Relaxed crystal structures

Ag2CoSnS4 (I-4), relaxed in r2SCAN+rVV10:
{"group": "I-4", "cell": {"a": 5.747, "c": 10.747}, "sites": [["Ag", "2a", 0, 0, 0], ["Ag", "2c", 0, 0.5, 0.25], ["Co", "2d", 0, 0.5, 0.75], ["Sn", "2b", 0, 0, 0.5], ["S", "8g", 0.2779, 0.2392, 0.1314]]}

Ag2ZnSnS4 (Pmn21), relaxed in r2SCAN+rVV10:
{"group": "Pmn2_1", "cell": {"a": 7.662, "b": 7.128, "c": 6.619}, "sites": [["Ag", "4b", 0.2524, 0.3316, 0], ["Zn", "2a", 0, 0.8451, -0.0201], ["Sn", "2a", 0, 0.1566, 0.4844], ["S", "4b", 0.2562, 0.3307, 0.3786], ["S", "2a", 0, 0.8509, 0.3331], ["S", "2a", 0, 0.1449, 0.8485]]}
